Relaxed structures: Cmcm CaAg(010) on Fm-3m Cu(111)

4 cells of CaAg(010) on 13 of Cu(111), with [201] along [3-41]; the film is strained by −1.0% and −3.1% in the plane and +2.2% along its normal. The learned potential PET-MAD placed the film on the substrate, for up to three pairs of terminations. DFT then relaxed up to 6 Å on each side of the interface, with the rest of the substrate held and the rest of the film rigid, and the same atoms of each slab alone.

The interface (24 Ag, 24 Ca and 78 Cu atoms), relaxed in r2SCAN+rVV10:
126
Lattice="-2.5239 8.7432 0 -6.3098 -6.5574 0 0 0 40.32" pbc="T T F"
Cu -6.309 -3.648 6.676
Cu -3.785 -3.648 6.676
Cu -7.571 -1.462 6.676
Cu -5.047 -1.462 6.676
Cu -2.523 -1.462 6.676
Cu -6.309 0.724 6.676
Cu -3.785 0.724 6.676
Cu -1.261 0.724 6.676
Cu -7.571 2.909 6.676
Cu -5.047 2.909 6.676
Cu -2.523 2.909 6.676
Cu -3.785 5.095 6.676
Cu -2.523 7.281 6.676
Cu -6.31 -5.106 8.704
Cu -5.048 -2.92 8.704
Cu -6.31 -0.734 8.704
Cu -3.786 -0.734 8.704
Cu -1.262 -0.734 8.704
Cu -7.572 1.452 8.704
Cu -5.048 1.452 8.704
Cu -2.524 1.452 8.704
Cu -6.31 3.638 8.704
Cu -3.786 3.638 8.704
Cu -1.262 3.638 8.704
Cu -5.048 5.823 8.704
Cu -2.524 5.823 8.704
Cu -5.043 -4.369 10.736
Cu -6.305 -2.184 10.736
Cu -3.781 -2.184 10.736
Cu -7.567 0.002 10.736
Cu -5.043 0.002 10.736
Cu -2.519 0.002 10.736
Cu -8.829 2.188 10.736
Cu -6.305 2.188 10.736
Cu -3.781 2.188 10.736
Cu -1.257 2.188 10.736
Cu -5.043 4.374 10.736
Cu -2.519 4.374 10.736
Cu -3.781 6.559 10.736
Cu -6.319 -3.627 12.81
Cu -3.789 -3.631 12.797
Cu -5.049 -1.459 12.776
Cu -7.576 -1.447 12.789
Cu -2.525 -1.44 12.786
Cu -6.304 0.748 12.783
Cu -3.792 0.745 12.792
Cu -1.257 0.744 12.783
Cu -7.577 2.944 12.789
Cu -5.05 2.923 12.806
Cu -2.531 2.94 12.786
Cu -3.796 5.112 12.791
Cu -2.521 7.292 12.774
Cu -6.297 -0.7 14.785
Cu -3.832 -0.709 14.818
Cu -1.239 -0.712 14.804
Cu -7.582 1.528 14.791
Cu -2.524 1.523 14.79
Cu -6.313 3.677 14.849
Cu -2.556 5.841 14.834
Cu -5.065 5.883 14.84
Cu -6.338 -5.061 14.881
Cu -5.057 -2.897 14.865
Cu -5.058 1.473 14.892
Cu -3.806 3.684 14.859
Cu -1.291 3.679 14.868
Cu -7.524 0.068 16.694
Cu -2.522 0.051 16.673
Cu -6.325 -2.095 16.846
Cu -5.019 -4.364 16.914
Cu -3.754 -2.109 16.946
Cu -6.32 2.218 16.918
Cu -3.722 2.222 16.885
Cu -5.04 4.465 16.895
Cu -3.771 6.627 16.946
Cu -6.305 -6.531 16.961
Cu -1.22 2.249 17.016
Cu -2.525 4.425 16.999
Cu -5.024 0.055 17.095
Ca -5.287 -2.896 19.309
Ca -8.093 -0.189 19.261
Ca -2.158 0.281 19.253
Ca -4.967 3.001 19.313
Ag -7.966 2.865 19.431
Ag -4.801 5.982 19.39
Ag -1.977 3.317 19.484
Ag -5.128 0.051 19.835
Ag -6.734 -1.59 21.636
Ag -3.519 1.682 21.634
Ag -6.392 4.42 21.575
Ag -3.236 7.696 21.566
Ca -6.853 -4.607 22.305
Ca -3.404 4.699 22.304
Ca -3.691 -1.34 22.358
Ca -6.566 1.434 22.36
Ca -6.706 -1.593 24.819
Ca -3.551 1.685 24.819
Ca -6.39 4.418 24.819
Ca -3.235 7.696 24.819
Ag -6.864 -4.597 25.619
Ag -3.709 -1.319 25.619
Ag -6.548 1.413 25.619
Ag -3.394 4.692 25.619
Ag -5.285 -2.96 27.315
Ag -8.125 -0.228 27.315
Ag -2.13 0.319 27.315
Ag -4.97 3.051 27.315
Ca -5.127 0.044 28.113
Ca -7.967 2.777 28.113
Ca -1.972 3.323 28.113
Ca -4.812 6.055 28.113
Ca -5.286 -2.96 30.54
Ca -8.125 -0.228 30.54
Ca -2.131 0.319 30.54
Ca -4.971 3.051 30.54
Ag -5.127 0.047 31.329
Ag -7.966 2.779 31.329
Ag -1.972 3.326 31.329
Ag -4.811 6.058 31.329
Ag -6.702 -1.592 32.992
Ag -3.547 1.686 32.992
Ag -6.386 4.419 32.992
Ag -3.231 7.697 32.992
Ca -6.859 -4.6 33.803
Ca -3.704 -1.322 33.803
Ca -6.543 1.41 33.803
Ca -3.388 4.689 33.803

The strained slab of Cmcm CaAg(010) alone (24 Ag and 24 Ca atoms), relaxed in r2SCAN+rVV10:
48
Lattice="-2.5239 8.7432 0 -6.3098 -6.5574 0 0 0 28" pbc="T T F"
Ca -5.297 -2.971 6.581
Ca -2.142 0.307 6.581
Ca -4.981 3.039 6.581
Ca -1.826 6.318 6.581
Ag -5.139 0.035 7.412
Ag -7.979 2.767 7.412
Ag -1.984 3.313 7.412
Ag -4.824 6.045 7.412
Ag -6.716 -1.604 9.084
Ag -3.562 1.674 9.084
Ag -6.401 4.406 9.084
Ag -3.246 7.685 9.084
Ca -3.719 -1.331 9.912
Ca -6.559 1.401 9.912
Ca -0.564 1.947 9.912
Ca -3.404 4.679 9.912
Ca -6.715 -1.605 12.353
Ca -3.56 1.673 12.353
Ca -6.4 4.406 12.353
Ca -3.245 7.684 12.353
Ag -3.718 -1.331 13.152
Ag -6.558 1.401 13.152
Ag -0.564 1.948 13.152
Ag -3.403 4.68 13.152
Ag -5.295 -2.972 14.849
Ag -2.14 0.307 14.849
Ag -4.979 3.039 14.849
Ag -1.824 6.318 14.849
Ca -5.137 0.032 15.647
Ca -7.976 2.765 15.647
Ca -1.982 3.311 15.647
Ca -4.821 6.043 15.647
Ca -5.295 -2.972 18.074
Ca -2.14 0.307 18.074
Ca -4.98 3.039 18.074
Ca -1.825 6.318 18.074
Ag -5.136 0.035 18.862
Ag -7.975 2.767 18.862
Ag -1.981 3.314 18.862
Ag -4.821 6.046 18.862
Ag -6.711 -1.604 20.526
Ag -3.556 1.674 20.526
Ag -6.396 4.407 20.526
Ag -3.241 7.685 20.526
Ca -6.868 -4.612 21.337
Ca -3.713 -1.334 21.337
Ca -6.553 1.398 21.337
Ca -3.398 4.677 21.337
